Relaxed structures from a DFT study of these cases:
- Sn on Ga's site near the interface of amorphous Al2O3 on amorphous InGa3Zn2O8
- Sn on Ga's site with added H near the interface of amorphous Al2O3 on amorphous InGa3Zn2O8

They can include metastable forms and reference structures, such as a clean host or a free molecule. Learned potentials proposed many of the starting structures, and made any amorphous part.

A periodic cell (Al52Ga29HIn10O158SnZn20), relaxed in r2SCAN:
271
Lattice="11 0 0 0 11 0 0 0 25.3497" pbc="T T T"
Ga 8.379 3.891 0.234
O 7.878 9.381 0.247
O 0.3 9.913 0.296
In 2.524 3.901 0.435
Zn 7.567 0.332 0.701
Zn 3.631 0.679 0.678
O 5.651 7.2 0.801
Ga 5.555 5.226 0.945
Ga 9.601 9.091 0.931
Ga 3.432 7.333 1.004
O 5.806 3.178 1.209
O 8.963 5.443 1.183
O 3.699 5.468 1.165
In 10.986 6.189 1.248
O 1.518 7.726 1.204
O 8.981 2.806 1.631
O 3.005 2.289 1.677
Zn 10.922 2.882 1.686
O 3.296 10.119 1.74
O 0.389 1.004 1.764
Zn 1.453 9.689 1.912
O 6.276 0.332 2.165
O 9.002 10.553 2.158
O 0.798 4.463 2.319
O 9.867 7.793 2.326
Ga 6.031 2.071 2.615
O 6.018 5.467 2.788
Zn 8.318 6.39 2.787
O 3.923 7.82 2.775
Ga 10.326 0.379 3.141
O 7.271 7.976 3.129
Zn 8.645 3.671 3.274
Ga 5.626 7.256 3.255
Ga 2.803 1.989 3.449
In 7.295 9.993 3.446
Ga 3.847 9.867 3.458
O 0.379 9.817 3.612
O 4.635 2.513 3.855
Zn 4.745 4.556 3.862
O 0.937 6.714 3.871
O 7.267 2.409 3.952
Ga 10.692 8.063 3.968
Ga 1.258 4.808 4.075
O 2.837 0.331 4.151
O 10.01 1.787 4.318
O 8.706 5.212 4.327
Zn 2.783 7.13 4.3
O 5.425 9.79 4.394
O 1.747 2.94 4.57
O 3.101 5.206 4.663
O 2.961 8.898 5.034
O 8.551 10.637 5.008
O 5.188 7.194 5.115
Ga 8.308 1.495 5.224
Zn 1.594 10.311 5.159
Ga 5.462 2.455 5.555
O 5.873 4.255 5.588
O 9.973 7.951 5.624
O 0.498 4.684 5.81
Zn 10.667 2.912 5.86
Ga 4.656 8.81 5.921
O 6.651 1.213 6.189
In 7.774 4.956 6.226
Zn 4.753 5.835 6.354
O 8.748 2.845 6.509
In 2.41 3.815 6.522
Zn 10.695 6.287 6.597
O 4.032 2.401 6.733
In 9.075 9.506 6.719
O 0.508 10.206 6.7
O 4.547 10.419 6.944
O 7.021 9.139 7.314
Ga 6.314 10.816 7.332
O 0.906 2.457 7.436
O 1.321 6.991 7.44
O 9.145 5.703 7.519
O 6.255 5.962 7.626
O 3.613 5.054 7.712
O 4.189 8.021 7.732
Zn 1.315 0.568 7.774
Ga 0.785 8.655 7.8
O 8.819 0.213 8.097
Ga 4.381 1.832 8.44
In 7.998 2.174 8.489
O 10.04 8.72 8.451
Ga 3.705 9.752 8.49
Zn 2.822 6.625 8.728
O 3.05 0.649 8.793
O 6.051 1.031 8.762
In 6.096 7.726 8.767
Ga 5.354 4.764 8.893
O 7.05 3.941 9.02
O 1.95 9.421 8.953
Ga 0.335 2.737 9.218
Zn 8.721 5.058 9.277
O 9.611 3.192 9.546
O 4.424 3.224 9.628
O 0.232 0.844 9.651
O 1.576 3.955 9.813
O 5.16 9.629 9.8
Ga 9.558 10.941 9.815
O 4.739 6.244 9.92
Ga 9.397 7.899 9.963
O 7.649 7.402 10.053
O 9.916 6.203 10.432
Zn 1.906 10.988 10.361
O 8.179 1.013 10.573
O 1.982 6.897 10.578
H 4.605 9.438 10.601
Zn 6.275 0.361 10.67
Ga 3.027 3.297 10.828
O 9.816 9.48 10.96
In 0.652 5.374 11.193
O 3.028 9.76 11.344
O 2.385 1.681 11.441
In 9.166 2.56 11.735
Ga 4.451 6.185 11.773
Zn 7.888 6.249 11.818
Ga 2.193 8.228 11.863
O 5.234 1.078 12.097
O 0.02 3.506 12.077
O 3.494 4.566 12.071
O 8.229 4.386 12.157
O 6.078 6.465 12.489
Zn 3.636 0.176 12.571
O 10.3 0.991 12.762
Ga 1.045 1.548 12.771
Ga 9.877 9.144 12.838
O 3.528 7.423 12.898
O 8.477 7.92 12.887
O 0.648 8.348 12.973
Sn 6.45 8.62 13.009
O 0.646 5.665 13.281
O 1.946 0.057 13.499
Ga 6.286 1.585 13.56
O 8.133 2.095 13.712
O 6.052 3.483 13.698
Zn 4.243 4.048 13.771
Al 7.825 4.029 13.854
Al 0.188 4.076 13.87
O 6.761 10.666 13.93
O 1.403 2.78 14.03
Al 0.73 7.086 14.261
O 9.74 10.051 14.432
Ga 9.463 0.95 14.619
O 9.568 4.053 14.602
Al 3.793 7.516 14.747
O 7.532 5.582 14.8
O 4.241 5.715 14.955
O 5.771 7.709 15.013
O 3.399 9.322 15.056
Al 2.035 10.501 15.143
O 2.142 6.847 15.231
O 10.364 7.327 15.303
O 5.582 1.474 15.376
O 3.327 3.465 15.537
Al 6.584 0.035 15.615
Al 5.912 5.874 15.557
Al 8.799 6.536 15.694
Al 1.547 2.539 15.814
O 0.872 4.333 15.831
Al 2.59 5.17 15.826
O 10.607 1.943 15.893
Al 9.982 9.042 15.932
O 8.246 0.371 16.119
O 2.36 0.974 16.054
O 8.328 8.262 16.089
O 0.715 9.695 16.053
Al 4.83 2.811 16.265
Al 9.894 3.621 16.374
O 5.85 4.239 16.512
O 5.771 9.832 16.545
Al 6.65 8.264 16.688
Al 4.106 9.369 16.699
O 9.091 5.255 16.933
O 8.184 2.951 16.972
O 4.129 7.666 17.011
O 6.777 6.452 17.135
Al 7.399 4.518 17.329
Al 8.123 1.325 17.591
O 2.664 5.343 17.583
O 2.992 10.223 17.653
O 4.367 2.066 17.758
O 1.654 2.615 17.772
Al 1.224 9.667 17.782
Al 2.788 1.062 17.928
Al 2.963 7.008 18.142
O 10.447 3.532 18.195
O 1.507 7.999 18.236
O 10.309 9.183 18.156
O 6.634 0.691 18.326
Al 1.31 4.385 18.348
O 6.959 8.606 18.437
O 1.026 0.265 18.593
O 9.489 0.917 18.615
Al 0.061 1.868 18.555
O 0.247 5.784 18.626
Al 9.576 5.119 18.942
Al 7.364 6.911 18.902
Al 10.863 7.497 18.966
O 7.617 4.849 19.065
O 9.109 6.926 19.089
Al 5.227 1.622 19.254
Al 6.494 10.122 19.357
Al 9.57 10.299 19.383
O 3.497 0.957 19.709
O 4.864 9.398 19.697
O 3.573 6.838 19.776
O 6.081 2.978 20.149
O 2.017 4.279 20.072
O 6.087 6.506 20.082
O 8.06 10.095 20.242
O 0.611 1.943 20.268
Al 1.113 0.194 20.489
Al 6.281 4.767 20.509
O 5.85 0.529 20.638
O 2.215 9.764 20.608
O 9.886 4.742 20.673
O 0.287 7.551 20.694
Al 5.027 7.869 20.655
Al 3.886 10.496 20.695
Al 3.057 5.538 20.823
O 10.558 10.375 20.804
Al 1.438 3.076 21.259
O 4.49 4.668 21.414
Al 6.684 1.887 21.489
Al 0.141 5.872 21.521
Al 1.836 8.177 21.543
O 6.35 8.585 21.699
O 1.899 6.276 21.927
O 3.701 8.203 21.905
Al 7.715 9.583 21.907
O 8.366 2.372 21.991
O 7.301 4.921 22.036
Al 8.991 4.25 22.153
O 1.137 0.435 22.292
O 2.811 2.49 22.274
O 0.511 4.003 22.4
O 4.037 10.947 22.499
Al 10.747 10.205 22.605
Al 4.247 3.449 22.679
O 9.212 9.078 22.733
O 9.887 6.06 22.772
O 7.224 0.103 22.887
O 5.737 2.507 22.861
Al 2.61 0.858 23.057
O 0.931 8.855 23.055
Al 8.549 1.363 23.466
Al 6.681 5.786 23.46
O 5.105 6.406 23.526
Al 4.313 7.928 23.504
Al 5.495 10.803 23.538
Al 9.342 7.495 23.557
O 10.059 0.496 23.893
O 9.344 3.806 23.958
Al 0.109 3.997 24.076
O 7.682 7.122 24.078
O 5.463 9.158 24.202
O 4.127 3.517 24.445
O 2.184 0.58 24.711
O 2.974 8.027 24.654
Al 5.782 2.613 24.77
O 6.716 4.585 24.838
Al 1.146 8.403 24.791
O 5.202 0.882 24.903
O 7.615 1.936 24.875
O 0.994 5.191 25.006
O 10.358 7.717 25.001
O 0.577 2.621 25.094
Al 6.665 8.199 25.098
Al 0.474 0.771 25.235

A periodic cell (Al52Ga29HIn10O158SnZn20, charge +1, net moment 1 μB), relaxed in r2SCAN:
271
Lattice="11 0 0 0 11 0 0 0 25.3497" pbc="T T T"
Ga 8.361 3.891 0.227
O 7.868 9.375 0.228
O 0.284 9.906 0.285
In 2.512 3.899 0.432
Zn 7.566 0.327 0.704
Zn 3.612 0.675 0.675
O 5.619 7.192 0.747
Ga 5.541 5.225 0.948
Ga 9.587 9.086 0.927
Ga 3.432 7.334 0.995
O 5.795 3.181 1.204
O 8.95 5.449 1.155
O 3.685 5.465 1.161
In 10.979 6.185 1.239
O 1.513 7.722 1.196
O 8.969 2.806 1.616
O 2.994 2.286 1.67
Zn 10.913 2.869 1.688
O 3.292 10.108 1.727
O 0.37 0.991 1.762
Zn 1.446 9.697 1.899
O 8.986 10.548 2.14
O 6.27 0.332 2.167
O 0.785 4.458 2.314
O 9.864 7.787 2.327
Ga 6.03 2.073 2.608
O 6.013 5.485 2.787
Zn 8.304 6.393 2.757
O 3.929 7.82 2.767
Ga 10.298 0.372 3.145
O 7.261 7.983 3.112
Zn 8.661 3.662 3.27
Ga 5.621 7.266 3.288
Ga 2.809 1.988 3.443
Ga 3.852 9.858 3.445
In 7.287 9.999 3.459
O 0.375 9.821 3.599
O 4.638 2.516 3.853
Zn 4.765 4.55 3.871
O 0.951 6.708 3.876
O 7.262 2.418 3.951
Ga 10.711 8.06 3.956
O 2.852 0.329 4.138
Ga 1.263 4.804 4.062
O 10.005 1.83 4.282
O 8.722 5.224 4.297
Zn 2.805 7.12 4.296
O 5.417 9.783 4.402
O 1.742 2.93 4.564
O 3.108 5.191 4.658
O 8.635 10.657 4.948
O 2.949 8.893 5.03
O 5.159 7.208 5.127
Zn 1.595 10.311 5.125
Ga 8.316 1.503 5.213
Ga 5.492 2.432 5.542
O 5.899 4.241 5.6
O 10.067 7.989 5.65
Zn 10.708 2.897 5.831
O 0.528 4.685 5.816
Ga 4.622 8.835 5.947
O 6.668 1.162 6.161
In 7.809 4.975 6.191
Zn 4.807 5.836 6.362
O 8.765 2.858 6.497
In 2.449 3.829 6.493
Zn 10.762 6.306 6.584
O 4.043 2.389 6.715
In 9.124 9.544 6.693
O 0.581 10.255 6.717
O 4.538 10.423 6.995
O 7.092 9.138 7.216
O 0.95 2.431 7.416
Ga 6.315 10.787 7.37
O 9.185 5.744 7.473
O 1.327 7.001 7.54
O 6.321 5.978 7.616
Zn 1.533 0.584 7.704
O 3.664 5.035 7.707
O 4.224 8.016 7.742
Ga 0.856 8.706 7.797
O 8.839 0.232 8.073
Ga 4.423 1.868 8.425
In 8.013 2.186 8.456
O 10.107 8.838 8.496
O 6.102 1.117 8.722
Zn 2.929 6.664 8.673
In 6.18 7.783 8.733
Ga 3.859 9.734 8.659
O 3.116 0.69 8.873
Ga 5.429 4.784 8.885
O 2.048 9.423 8.954
O 7.118 3.97 9.072
Ga 0.353 2.689 9.178
Zn 8.83 5.048 9.198
O 9.639 3.174 9.53
O 5.464 9.64 9.649
O 0.234 0.841 9.715
O 4.49 3.24 9.653
O 1.587 3.915 9.798
Ga 9.58 10.892 9.77
O 4.8 6.261 9.873
Ga 9.492 7.873 9.934
O 7.751 7.325 10.013
Zn 1.873 10.966 10.333
O 10.077 6.191 10.353
Zn 6.306 0.183 10.533
O 8.194 0.951 10.573
O 2.251 6.835 10.738
Ga 3.047 3.284 10.782
O 9.791 9.447 10.994
In 0.755 5.348 11.193
O 2.991 9.8 11.342
O 2.465 1.69 11.503
Zn 7.811 6.123 11.58
Ga 4.234 6.269 11.645
In 9.164 2.531 11.674
Ga 2.222 8.293 11.944
O 3.429 4.584 12.041
O 0.023 3.473 12.066
O 8.236 4.37 12.132
O 5.422 0.792 12.241
O 5.988 6.413 12.357
Zn 3.594 0.201 12.524
O 10.266 1.03 12.822
Ga 1.034 1.564 12.757
Ga 9.854 9.095 12.841
O 8.496 7.777 12.893
O 3.57 7.491 12.988
O 0.629 8.322 12.988
Sn 6.523 8.193 13.189
H 6.167 10.688 13.208
O 0.63 5.639 13.281
O 1.907 0.058 13.499
Ga 6.183 1.925 13.48
O 8.025 2.107 13.678
O 5.981 3.711 13.655
Al 0.161 4.05 13.85
Al 7.853 4.098 13.835
Zn 4.098 4.164 13.768
O 6.701 10.277 13.935
O 1.386 2.777 14.041
Al 0.688 7.055 14.267
O 9.678 10.013 14.426
Ga 9.461 0.945 14.603
O 9.542 4.029 14.591
O 7.505 5.622 14.779
Al 3.728 7.509 14.845
O 4.202 5.717 15.026
O 5.767 7.642 15.043
O 3.381 9.327 15.083
Al 2.011 10.499 15.138
O 5.531 1.449 15.208
O 2.083 6.819 15.255
O 10.331 7.307 15.318
O 3.3 3.46 15.527
Al 6.513 0.014 15.564
Al 5.885 5.802 15.61
Al 8.774 6.523 15.726
Al 1.507 2.515 15.82
O 0.827 4.309 15.848
O 10.577 1.921 15.883
Al 2.526 5.148 15.859
Al 9.965 9.022 15.949
O 8.16 0.39 16.019
O 0.687 9.693 16.041
O 2.345 0.966 16.052
O 8.288 8.25 16.085
Al 4.787 2.771 16.229
Al 9.878 3.603 16.38
O 5.856 4.165 16.494
O 5.747 9.804 16.52
Al 6.635 8.239 16.737
Al 4.078 9.372 16.734
O 9.048 5.218 16.924
O 8.169 2.91 16.967
O 4.079 7.652 16.973
O 6.735 6.415 17.152
Al 7.386 4.457 17.364
Al 8.091 1.277 17.559
O 2.641 5.32 17.601
O 4.371 1.991 17.705
O 2.95 10.213 17.663
O 1.633 2.599 17.77
Al 1.191 9.654 17.777
Al 2.757 1.045 17.935
Al 2.93 6.991 18.146
O 10.273 9.159 18.118
O 10.417 3.507 18.199
O 1.476 7.983 18.221
O 6.612 0.641 18.294
Al 1.283 4.363 18.37
O 6.929 8.569 18.461
O 0.992 0.251 18.587
O 9.469 0.875 18.559
Al 0.029 1.847 18.561
O 0.216 5.762 18.597
Al 7.339 6.868 18.937
Al 9.557 5.095 18.96
Al 10.841 7.468 18.963
O 7.602 4.822 19.08
O 9.085 6.903 19.078
Al 5.215 1.586 19.238
Al 6.466 10.088 19.397
Al 9.556 10.278 19.369
O 4.811 9.376 19.647
O 3.48 0.95 19.692
O 3.549 6.819 19.768
O 6.065 2.938 20.132
O 1.985 4.268 20.079
O 6.049 6.468 20.088
O 8.055 10.101 20.228
O 0.583 1.931 20.265
Al 1.087 0.18 20.491
Al 6.235 4.727 20.532
O 5.828 0.49 20.612
Al 4.998 7.856 20.637
O 2.184 9.752 20.589
O 9.877 4.726 20.678
O 0.273 7.521 20.684
Al 3.857 10.474 20.684
Al 3.037 5.523 20.828
O 10.54 10.353 20.791
Al 1.412 3.058 21.266
O 4.464 4.627 21.393
Al 6.672 1.84 21.49
Al 0.133 5.849 21.546
Al 1.813 8.169 21.542
O 6.342 8.614 21.606
O 1.892 6.273 21.933
O 3.684 8.217 21.885
Al 7.707 9.59 21.897
O 8.35 2.364 21.972
O 7.277 4.901 22.033
Al 8.964 4.233 22.15
O 1.115 0.423 22.284
O 2.787 2.471 22.268
O 0.504 4.006 22.403
O 4.016 10.943 22.481
Al 10.724 10.197 22.606
Al 4.225 3.422 22.676
O 9.193 9.071 22.725
O 5.716 2.483 22.846
O 9.863 6.046 22.776
O 7.201 0.12 22.851
O 0.911 8.846 23.045
Al 2.588 0.842 23.055
O 5.081 6.399 23.445
Al 8.543 1.382 23.465
Al 6.657 5.778 23.451
Al 4.291 7.921 23.488
Al 5.474 10.809 23.526
Al 9.323 7.487 23.556
O 10.04 0.492 23.883
O 9.326 3.769 23.945
Al 0.091 3.982 24.079
O 7.655 7.123 24.051
O 5.462 9.15 24.152
O 4.112 3.506 24.436
O 2.961 8.024 24.641
O 2.166 0.564 24.706
Al 5.765 2.606 24.768
O 6.696 4.584 24.828
Al 1.133 8.398 24.787
O 5.18 0.875 24.896
O 7.591 1.928 24.869
O 0.977 5.182 24.998
O 10.343 7.711 24.995
O 0.565 2.609 25.091
Al 6.652 8.202 25.079
Al 0.457 0.762 25.237

A periodic cell (Al52Ga29HIn10O158SnZn20, charge +1, net moment 1 μB), relaxed in r2SCAN:
271
Lattice="11 0 0 0 11 0 0 0 25.3497" pbc="T T T"
Ga 8.361 3.901 0.231
O 7.868 9.385 0.23
O 0.282 9.915 0.287
In 2.511 3.912 0.434
Zn 7.564 0.336 0.707
Zn 3.607 0.689 0.678
O 5.625 7.201 0.757
Ga 9.586 9.097 0.929
Ga 5.542 5.236 0.952
Ga 3.427 7.345 1
O 5.793 3.192 1.208
O 3.686 5.477 1.162
O 8.947 5.461 1.159
In 10.975 6.196 1.235
O 1.51 7.733 1.198
O 8.968 2.819 1.622
O 2.99 2.3 1.672
Zn 10.913 2.88 1.69
O 3.288 10.121 1.728
O 0.365 1.001 1.766
Zn 1.441 9.711 1.902
O 8.984 10.559 2.142
O 6.269 0.347 2.171
O 0.781 4.474 2.313
O 9.864 7.798 2.328
Ga 6.028 2.087 2.614
O 6.014 5.496 2.792
Zn 8.305 6.403 2.764
O 3.928 7.834 2.768
O 7.265 7.996 3.119
Ga 10.292 0.386 3.152
Zn 8.661 3.674 3.278
Ga 5.622 7.28 3.283
Ga 2.807 2.005 3.447
Ga 3.849 9.874 3.445
In 7.286 10.013 3.46
O 0.372 9.835 3.604
O 4.636 2.533 3.858
Zn 4.766 4.565 3.878
O 0.956 6.727 3.88
O 7.258 2.434 3.958
Ga 10.711 8.073 3.957
O 2.85 0.345 4.138
Ga 1.26 4.824 4.061
O 9.997 1.848 4.288
O 8.723 5.236 4.309
Zn 2.811 7.136 4.303
O 5.416 9.801 4.397
O 1.734 2.949 4.563
O 3.105 5.205 4.658
O 8.637 10.673 4.947
O 2.952 8.911 5.034
O 5.159 7.227 5.124
Zn 1.596 10.327 5.128
Ga 8.31 1.519 5.223
Ga 5.492 2.445 5.547
O 5.902 4.256 5.611
O 10.059 7.998 5.649
Zn 10.701 2.919 5.829
O 0.52 4.707 5.814
Ga 4.632 8.86 5.946
O 6.665 1.173 6.165
In 7.811 4.99 6.203
Zn 4.818 5.857 6.362
O 8.759 2.876 6.51
In 2.445 3.849 6.486
Zn 10.747 6.319 6.587
O 4.034 2.408 6.707
In 9.108 9.553 6.688
O 0.57 10.27 6.714
O 4.541 10.447 6.992
O 7.077 9.146 7.207
O 0.939 2.461 7.416
Ga 6.318 10.805 7.396
O 9.175 5.767 7.5
O 6.315 6.002 7.638
O 1.308 7.012 7.555
Zn 1.501 0.609 7.706
O 3.661 5.059 7.694
O 4.22 8.041 7.737
Ga 0.848 8.724 7.792
O 8.794 0.236 8.08
Ga 4.404 1.889 8.42
In 7.992 2.21 8.47
O 10.096 8.841 8.48
Zn 2.929 6.689 8.641
O 6.085 1.153 8.722
In 6.169 7.813 8.744
Ga 3.849 9.762 8.65
O 3.098 0.704 8.859
Ga 5.405 4.81 8.896
O 2.041 9.426 8.957
O 7.089 3.989 9.094
Ga 0.331 2.715 9.174
Zn 8.78 5.071 9.219
O 9.621 3.208 9.54
O 4.443 3.271 9.636
O 5.459 9.68 9.637
O 0.211 0.856 9.677
O 1.557 3.941 9.808
Ga 9.551 10.931 9.778
O 4.754 6.297 9.872
Ga 9.465 7.913 9.919
O 7.721 7.388 10.059
Zn 1.856 10.981 10.323
O 10.005 6.228 10.431
Zn 6.242 0.25 10.563
O 8.175 0.994 10.574
Ga 3.015 3.268 10.783
O 2.23 6.831 10.78
O 9.796 9.479 10.989
In 0.71 5.348 11.207
O 2.982 9.814 11.335
O 2.383 1.685 11.468
Ga 4.101 6.255 11.607
In 9.144 2.556 11.688
Zn 7.993 6.236 11.676
Ga 2.214 8.324 11.961
O 5.273 1.044 12.067
O 10.994 3.483 12.091
O 3.392 4.554 12.062
O 8.229 4.413 12.179
O 5.949 6.228 12.324
Zn 3.606 0.224 12.506
O 10.252 1.011 12.82
Ga 1.017 1.547 12.768
H 6.033 5.381 12.807
Ga 9.872 9.155 12.84
O 8.47 7.849 12.906
O 3.599 7.511 12.965
O 0.624 8.332 13
O 0.603 5.648 13.291
Sn 6.54 8.455 13.267
Ga 6.189 1.805 13.439
O 1.919 0.052 13.495
O 5.982 3.669 13.635
O 8.025 2.105 13.679
Zn 4.074 4.07 13.777
Al 7.858 4.04 13.873
Al 0.165 4.051 13.876
O 6.71 10.362 13.856
O 1.393 2.77 14.037
Al 0.682 7.061 14.279
O 9.699 10.014 14.448
Ga 9.449 0.936 14.614
O 9.544 4.011 14.616
O 7.492 5.6 14.778
Al 3.746 7.504 14.823
O 4.218 5.705 14.996
O 5.769 7.651 15.025
O 3.39 9.317 15.075
Al 2.022 10.492 15.135
O 5.543 1.445 15.201
O 2.101 6.816 15.234
O 10.328 7.295 15.335
O 3.309 3.447 15.536
Al 6.524 10.977 15.477
Al 5.882 5.803 15.628
Al 8.761 6.514 15.733
Al 1.511 2.51 15.821
O 0.843 4.31 15.832
O 10.582 1.915 15.89
Al 2.542 5.146 15.85
O 8.151 0.387 16.016
Al 9.973 9.014 15.971
O 0.705 9.675 16.039
O 2.347 0.959 16.051
O 8.287 8.246 16.082
Al 4.808 2.75 16.225
Al 9.867 3.585 16.395
O 5.854 4.165 16.505
O 5.76 9.811 16.509
Al 6.641 8.252 16.747
Al 4.093 9.371 16.722
O 9.039 5.208 16.93
O 8.162 2.898 16.977
O 4.095 7.648 16.971
O 6.736 6.424 17.151
Al 7.382 4.444 17.376
Al 8.075 1.258 17.556
O 2.647 5.323 17.593
O 4.378 1.987 17.706
O 2.965 10.208 17.659
O 1.636 2.599 17.766
Al 1.207 9.651 17.773
Al 2.766 1.042 17.932
Al 2.941 6.992 18.143
O 10.273 9.155 18.105
O 10.419 3.503 18.199
O 1.484 7.98 18.22
O 6.612 0.639 18.326
Al 1.291 4.362 18.367
O 9.469 0.867 18.548
O 6.936 8.573 18.47
O 0.999 0.246 18.581
Al 0.03 1.84 18.552
O 0.218 5.759 18.59
Al 7.342 6.87 18.941
Al 9.559 5.094 18.959
Al 10.847 7.465 18.959
O 7.599 4.825 19.086
O 9.089 6.902 19.074
Al 5.216 1.584 19.243
Al 6.468 10.09 19.409
Al 9.556 10.275 19.366
O 3.478 0.951 19.693
O 4.814 9.377 19.654
O 3.552 6.819 19.767
O 6.063 2.939 20.138
O 1.987 4.269 20.078
O 6.05 6.47 20.092
O 8.059 10.107 20.236
O 0.585 1.929 20.257
Al 1.093 0.179 20.486
Al 6.233 4.729 20.538
O 5.816 0.49 20.631
Al 5 7.857 20.642
O 2.191 9.753 20.591
O 9.876 4.729 20.678
O 0.277 7.521 20.679
Al 3.864 10.479 20.69
Al 3.037 5.525 20.829
O 10.547 10.348 20.783
Al 1.41 3.057 21.263
O 4.464 4.632 21.398
Al 6.669 1.843 21.497
Al 0.133 5.852 21.546
Al 1.816 8.172 21.542
O 6.345 8.616 21.61
O 1.891 6.274 21.933
O 3.685 8.214 21.888
Al 7.707 9.595 21.904
O 8.348 2.369 21.976
O 7.277 4.906 22.036
Al 8.963 4.236 22.152
O 1.114 0.428 22.28
O 2.786 2.475 22.268
O 0.501 4.005 22.401
O 4.011 10.944 22.491
Al 10.726 10.203 22.602
Al 4.223 3.426 22.679
O 9.195 9.078 22.727
O 9.865 6.053 22.775
O 7.2 0.125 22.859
O 5.714 2.489 22.852
O 0.912 8.851 23.045
Al 2.584 0.846 23.057
Al 8.542 1.387 23.469
Al 6.659 5.785 23.455
O 5.083 6.405 23.456
Al 4.292 7.927 23.493
Al 5.471 10.816 23.534
Al 9.325 7.494 23.557
O 10.041 0.499 23.882
O 9.325 3.78 23.948
Al 0.091 3.988 24.078
O 7.658 7.13 24.053
O 5.463 9.156 24.157
O 4.11 3.513 24.439
O 2.961 8.033 24.644
O 2.161 0.573 24.708
Al 5.764 2.615 24.773
O 6.697 4.591 24.831
Al 1.133 8.408 24.789
O 5.179 0.884 24.902
O 7.592 1.937 24.873
O 0.976 5.19 24.996
O 10.344 7.72 24.996
O 0.561 2.618 25.094
Al 6.654 8.209 25.082
Al 0.453 0.771 25.24
